Relaxed surfaces of AlN (P63mc)

Miller indices refer to the conventional cell with roughly a = 3.1 Å, c = 5.0 Å. A slab's termination, or an adsorbate's site, needn't be the most stable one. Unless it was free, the lattice is the bulk crystal's, which may come from another functional.

A (10-13) slab (32 Al and 32 N atoms), relaxed in r2SCAN with the first 28 atoms held:
64
Lattice="6.2137 0 0 1.5534 9.4838 0 0 0 24.2475" pbc="T T F"
N 3.107 7.971 9.99
N 6.214 7.971 9.99
Al 1.553 9.044 10.02
Al 4.66 9.044 10.02
N 1.553 2.847 10.225
N 4.66 2.847 10.225
Al 3.107 2.394 11.198
Al 6.214 2.394 11.198
N 1.553 5.681 11.402
N 4.66 5.681 11.402
Al 3.107 6.754 11.433
Al 6.214 6.754 11.433
N 3.107 0.557 11.637
N 6.214 0.557 11.637
Al 1.553 0.104 12.61
Al 4.66 0.104 12.61
N 3.107 3.391 12.815
N 6.214 3.391 12.815
Al 1.553 4.464 12.845
Al 4.66 4.464 12.845
N 3.107 7.751 13.05
N 6.214 7.751 13.05
Al 1.553 7.297 14.023
Al 4.66 7.297 14.023
N 1.553 1.101 14.227
N 4.66 1.101 14.227
Al 3.107 2.174 14.258
Al 6.214 2.174 14.258
Al 1.867 9.16 7.082
Al 4.346 9.161 7.08
N 4.663 3.135 7.2
N 1.551 3.165 7.213
Al 3.112 3.98 7.399
Al 6.209 3.992 7.404
N 1.542 7.454 7.45
N 4.672 7.455 7.447
Al 3.108 6.972 8.309
Al 6.213 7.02 8.317
N 3.118 0.807 8.554
N 6.202 0.806 8.555
Al 1.553 1.887 8.552
Al 4.661 1.87 8.562
N 3.111 5.163 8.824
N 6.21 5.178 8.824
Al 1.549 4.698 9.771
Al 4.665 4.698 9.779
N 1.575 5.442 14.489
N 4.64 5.463 14.496
Al 3.107 4.997 15.527
Al 6.214 5.083 15.469
N 1.556 8.232 15.597
N 4.657 8.406 15.734
Al 3.015 9.357 15.736
Al 6.306 9.353 15.741
N 6.211 3.284 15.835
N 3.107 3.07 16.015
Al 1.441 2.515 16.642
Al 4.771 2.513 16.645
Al 1.56 6.891 16.858
Al 4.653 6.926 16.876
N 3.114 6.056 17.041
N 6.206 6.09 17.024
N 0.8 0.916 17.18
N 5.415 0.915 17.181

A (10-16) slab (52 Al and 52 N atoms), relaxed in r2SCAN with the first 44 atoms held:
104
Lattice="6.2137 0 0 0 16.894 0 0 0 24.2628" pbc="T T F"
N 1.553 6.312 10.132
N 4.66 6.312 10.132
Al 1.553 8.2 10.166
Al 4.66 8.2 10.166
N 1.553 13.902 10.396
N 4.66 13.902 10.396
Al 0 14.933 10.695
Al 3.107 14.933 10.695
N 0 3.741 10.925
N 3.107 3.741 10.925
Al 0 5.629 10.959
Al 3.107 5.629 10.959
N 0 11.331 11.189
N 3.107 11.331 11.189
Al 1.553 12.362 11.488
Al 4.66 12.362 11.488
N 1.553 1.17 11.718
N 4.66 1.17 11.718
Al 1.553 3.058 11.752
Al 4.66 3.058 11.752
N 1.553 8.76 11.982
N 4.66 8.76 11.982
Al 0 9.791 12.281
Al 3.107 9.791 12.281
Al 0 0.487 12.545
Al 3.107 0.487 12.545
N 0 15.493 12.511
N 3.107 15.493 12.511
N 0 6.189 12.775
N 3.107 6.189 12.775
Al 1.553 7.22 13.074
Al 4.66 7.22 13.074
N 1.553 12.922 13.303
N 4.66 12.922 13.303
Al 1.553 14.81 13.338
Al 4.66 14.81 13.338
N 1.553 3.618 13.568
N 4.66 3.618 13.568
Al 0 4.648 13.867
Al 3.107 4.648 13.867
N 0 10.351 14.096
N 3.107 10.351 14.096
Al 0 12.238 14.131
Al 3.107 12.238 14.131
N 1.934 16.794 7.114
N 1.532 7.4 7.324
N 4.65 7.409 7.318
Al 2.729 1.404 7.717
Al 3.09 8.113 7.722
Al 6.2 8.133 7.718
N 3.166 13.947 7.819
N 0.052 14.194 7.846
Al 0.456 15.909 7.848
Al 3.066 15.654 7.918
N 3.08 4.823 8.074
N 6.178 4.769 8.09
Al 1.517 5.739 8.165
Al 4.641 5.747 8.155
Al 1.574 13.27 8.426
Al 4.74 13.316 8.463
N 4.399 2.07 8.644
N 1.557 11.468 8.65
N 4.697 11.496 8.676
N 1.569 2.226 8.869
Al 6.132 3.178 8.9
Al 3.063 3.4 9.119
Al 0.019 10.798 9.316
Al 3.124 10.822 9.294
N -0.001 8.918 9.417
N 3.107 8.929 9.409
N 3.128 16.504 9.645
N 0.006 16.559 9.592
Al 1.536 0.666 9.928
Al 4.655 0.652 9.865
N 0 1.005 14.369
N 3.107 1.052 14.374
Al 1.539 2.05 14.731
Al 4.675 2.05 14.729
N 1.561 7.779 14.948
N 4.652 7.779 14.948
Al 1.556 9.666 14.922
Al 4.658 9.666 14.922
N 1.575 15.363 15.168
N 4.638 15.363 15.167
Al 3.107 16.371 15.233
Al 0 7.049 15.538
Al 3.107 7.048 15.643
Al 0 16.422 15.592
N 3.106 5.207 15.764
N 0 5.25 15.772
Al 1.548 13.806 16.038
Al 4.666 13.806 16.039
N 0 12.843 16.064
N 3.107 12.849 16.098
Al 1.547 4.331 16.275
Al 4.666 4.33 16.272
N 1.46 2.616 16.501
N 4.753 2.615 16.5
N 1.553 10.288 16.696
N 4.661 10.288 16.696
Al 0 11.092 16.75
Al 3.107 11.091 16.764
Al -0.001 1.69 17.107
N 0 16.83 17.305

A (10-14) slab (40 Al and 40 N atoms), relaxed in r2SCAN with the first 30 atoms held:
80
Lattice="6.2137 0 0 0 11.8583 0 0 0 25.2167" pbc="T T F"
N 1.553 2.074 10.567
N 4.66 2.074 10.567
N 0 7.189 10.944
N 3.107 7.189 10.944
Al 1.553 8.25 11.102
Al 4.66 8.25 11.102
Al 0 1.507 11.479
Al 3.107 1.507 11.479
N 0 11.49 11.697
N 3.107 11.49 11.697
N 1.553 4.747 12.073
N 4.66 4.747 12.073
Al 0 5.808 12.232
Al 3.107 5.808 12.232
Al 1.553 10.924 12.608
Al 4.66 10.924 12.608
N 1.553 9.048 12.826
N 4.66 9.048 12.826
N 0 2.305 13.203
N 3.107 2.305 13.203
Al 1.553 3.366 13.361
Al 4.66 3.366 13.361
Al 0 8.482 13.738
Al 3.107 8.482 13.738
N 0 6.606 13.956
N 3.107 6.606 13.956
N 1.553 11.721 14.333
N 4.66 11.721 14.333
Al 0 0.924 14.491
Al 3.107 0.924 14.491
N 0 9.374 7.198
Al 0 11.08 7.227
N 3.107 9.699 7.411
N 1.553 2.723 7.606
N 4.66 2.723 7.606
Al 0 3.534 7.903
Al 3.107 3.543 7.886
Al 1.565 8.837 8.064
Al 4.648 8.837 8.064
N 1.564 7.038 8.398
N 4.65 7.038 8.398
N 0 0.27 8.664
N 3.107 0.236 8.776
Al 1.596 1.295 8.787
Al 4.617 1.295 8.787
Al 0 6.464 9.136
Al 3.107 6.455 9.153
N 0 4.563 9.442
N 3.107 4.555 9.442
N 1.539 9.659 9.866
N 4.675 9.659 9.866
Al 3.107 10.665 9.929
Al 0 10.662 10.001
Al 1.553 3.97 10.319
Al 4.661 3.97 10.319
Al 1.532 6.009 14.816
Al 4.682 6.009 14.816
N 1.554 4.148 15.128
N 4.66 4.148 15.128
N 0 9.25 15.459
N 3.107 9.26 15.457
Al 1.559 10.315 15.655
Al 4.655 10.315 15.655
Al 0 3.58 16.058
Al 3.107 3.57 16.058
N 0 1.723 16.255
N 3.107 1.693 16.265
Al 3.107 7.759 16.451
N 1.544 6.851 16.619
N 4.67 6.851 16.619
Al 0 7.934 16.838
Al 1.547 0.911 16.877
Al 4.667 0.911 16.877
N 1.483 11.084 17.344
N 4.731 11.084 17.344
Al 1.555 5.268 17.595
Al 4.659 5.268 17.595
N 0 4.448 17.702
N 3.107 4.44 17.701
Al 0 10.241 17.952

A (10-15) slab (22 Al and 22 N atoms), relaxed in r2SCAN with the first 16 atoms held:
44
Lattice="3.1069 0 0 1.5534 14.3448 0 0 0 23.5" pbc="T T F"
N 1.553 13.368 9.917
Al 1.553 7.661 10.003
N 1.553 4.092 10.695
Al 3.107 12.731 10.781
Al 3.107 5.138 10.937
N 3.107 10.844 10.851
N 3.107 1.569 11.629
Al 1.553 10.208 11.715
N 1.553 8.321 11.785
Al 1.553 2.615 11.871
Al 3.107 7.684 12.649
N 3.107 13.39 12.563
N 3.107 5.797 12.719
Al 3.107 0.091 12.805
N 1.553 10.867 13.497
Al 1.553 5.161 13.583
N 1.553 14.282 7.038
Al 1.553 8.455 7.239
N 1.553 6.718 7.26
Al 1.553 0.693 7.372
Al 3.107 5.939 7.918
N 3.107 11.704 7.931
Al 1.553 12.665 7.953
N 3.107 4.146 8.165
Al 1.553 3.497 8.828
N 1.553 9.218 8.894
N 1.553 1.599 9.007
Al 3.107 10.298 9.03
Al 3.107 0.901 9.774
N 3.107 6.658 9.849
Al 3.107 11.84 13.635
N 1.553 3.275 13.764
N 3.107 8.322 14.413
N 3.107 0.73 14.648
Al 3.107 2.633 14.595
Al 1.553 9.356 14.776
Al 3.107 14.276 15.137
Al 3.107 6.841 15.394
N 1.553 5.872 15.506
N 3.107 12.548 15.6
Al 1.553 11.619 16.145
N 3.107 3.34 16.326
Al 1.553 4.162 16.278
N 1.553 9.922 16.477

A (10-13) slab (32 Al and 32 N atoms), relaxed in r2SCAN with the first 24 atoms held:
64
Lattice="6.2137 0 0 1.5534 9.4838 0 0 0 25.22" pbc="T T F"
Al 3.107 2.394 11.198
Al 6.214 2.394 11.198
N 1.553 5.681 11.402
N 4.66 5.681 11.402
Al 3.107 6.754 11.433
Al 6.214 6.754 11.433
N 3.107 0.557 11.637
N 6.214 0.557 11.637
Al 1.553 0.104 12.61
Al 4.66 0.104 12.61
N 3.107 3.391 12.815
N 6.214 3.391 12.815
Al 1.553 4.464 12.845
Al 4.66 4.464 12.845
N 3.107 7.751 13.05
N 6.214 7.751 13.05
Al 1.553 7.297 14.023
Al 4.66 7.297 14.023
N 1.553 1.101 14.227
N 4.66 1.101 14.227
Al 3.107 2.174 14.258
Al 6.214 2.174 14.258
N 1.553 5.461 14.462
N 4.66 5.461 14.462
N 4.675 3.096 7.203
N 1.54 3.172 7.239
Al 3.126 3.912 7.416
Al 6.195 3.984 7.407
N 1.722 7.673 7.598
N 4.495 7.691 7.59
Al 3.101 9.043 7.633
Al 6.211 7.205 8.224
Al 4.67 1.702 8.445
Al 3.119 6.84 8.472
N 0.135 0.775 8.57
N 2.976 0.794 8.576
Al 1.544 1.975 8.652
N 6.199 5.272 8.756
N 3.118 5.076 8.861
Al 1.517 4.723 9.769
Al 4.695 4.659 9.776
N 6.214 8.003 10.017
Al 1.553 9.033 10.004
Al 4.664 9.039 10
N 3.11 7.973 10.065
N 4.673 2.805 10.202
N 1.541 2.918 10.29
Al 3.101 5.03 15.468
Al 6.22 5.035 15.469
N 4.661 8.282 15.629
N 1.553 8.327 15.699
Al 3.151 9.345 15.69
Al 6.169 9.347 15.692
N 3.106 3.172 15.909
N 6.215 3.189 15.906
Al 1.554 2.492 16.617
Al 4.66 2.498 16.618
Al 4.66 6.877 16.846
N 3.109 6.04 17.016
N 6.211 6.045 17.018
Al 1.554 6.901 16.968
N 1.527 0.859 17.273
N 4.689 0.863 17.273
Al 6.214 0.175 17.85

A (10-14) slab (20 Al and 20 N atoms), relaxed in r2SCAN with the first 16 atoms held:
40
Lattice="3.1069 0 0 0 11.8583 0 0 0 24.8401" pbc="T T F"
N 1.553 4.747 10.349
Al 0 5.808 10.507
Al 1.553 10.924 10.884
N 1.553 9.048 11.102
N 0 2.305 11.479
Al 1.553 3.366 11.637
Al 0 8.482 12.014
N 0 6.606 12.232
N 1.553 11.721 12.608
Al 0 0.924 12.767
Al 1.553 6.04 13.143
N 1.553 4.164 13.361
N 0 9.279 13.738
Al 1.553 10.341 13.896
Al 0 3.598 14.273
N 0 1.722 14.491
N 0 0.296 7.033
Al 1.553 1.065 7.317
Al 0 6.369 7.647
N 0 4.614 7.767
Al 0 10.648 8.127
N 1.553 9.684 8.162
Al 1.553 3.993 8.565
N 1.553 2.141 8.844
N 0 7.238 9.26
Al 1.553 8.343 9.341
Al 0 1.51 9.731
N 0 11.511 10.016
N 1.553 6.832 14.908
Al 0 7.825 14.959
Al 1.553 1.207 15.435
N 1.553 11.141 15.655
N 0 4.364 15.997
Al 1.553 5.379 16.304
Al 0 10.434 16.258
N 0 8.724 16.821
N 1.553 1.981 17.111
Al 0 2.854 17.061
Al 1.553 7.844 17.426
N 1.553 6.183 17.932

A (10-16) slab (26 Al and 26 N atoms), relaxed in r2SCAN with the first 20 atoms held:
52
Lattice="3.1069 0 0 0 16.894 0 0 0 23.9985" pbc="T T F"
N 1.553 6.312 10.132
Al 1.553 8.2 10.166
N 1.553 13.902 10.396
Al 0 14.933 10.695
N 0 3.741 10.925
Al 0 5.629 10.959
N 0 11.331 11.189
Al 1.553 12.362 11.488
N 1.553 1.17 11.718
Al 1.553 3.058 11.752
N 1.553 8.76 11.982
Al 0 9.791 12.281
Al 0 0.487 12.545
N 0 15.493 12.511
N 0 6.189 12.775
Al 1.553 7.22 13.074
N 1.553 12.922 13.303
Al 1.553 14.81 13.338
N 1.553 3.618 13.568
Al 0 4.648 13.867
N 1.553 16.728 7.084
Al 1.553 1.569 7.189
N 1.553 7.383 7.315
Al 0 8.109 7.719
Al 0 15.924 7.719
N 0 14.123 7.915
N 0 4.752 8.058
Al 1.553 5.721 8.135
Al 1.553 13.323 8.487
N 1.553 11.495 8.661
N 1.553 2.218 8.882
Al 0 3.292 9.091
Al 0 10.816 9.297
N 0 8.92 9.405
N 0 16.502 9.665
Al 1.553 0.583 9.885
Al 0 12.218 14.048
N 0 10.329 14.158
N 0 1.03 14.358
Al 1.553 2.056 14.762
N 1.553 7.775 14.952
Al 1.553 9.684 14.983
N 1.553 15.389 15.248
Al 0 16.376 15.238
Al 0 6.994 15.446
N 0 5.231 15.813
N 0 12.826 15.96
Al 1.553 13.801 16.243
Al 1.553 4.256 16.3
N 1.553 2.541 16.5
N 1.553 10.29 16.74
Al 0 11.133 16.751

A (0001) slab (6 Al and 6 N atoms), relaxed in r2SCAN with the first 4 atoms held:
12
Lattice="3.1069 0 0 -1.5534 2.6906 0 0 0 26.9563" pbc="T T F"
N 1.553 0.897 11.939
Al 0 1.794 12.528
N 0 1.794 14.428
Al 1.553 0.897 15.018
N 1.553 0.897 7.214
Al 0 1.794 7.535
N 0 1.794 9.517
Al 1.553 0.897 9.999
N 1.553 0.897 16.952
Al 0 1.794 17.482
N 0 1.794 19.434
Al 1.553 0.897 19.996
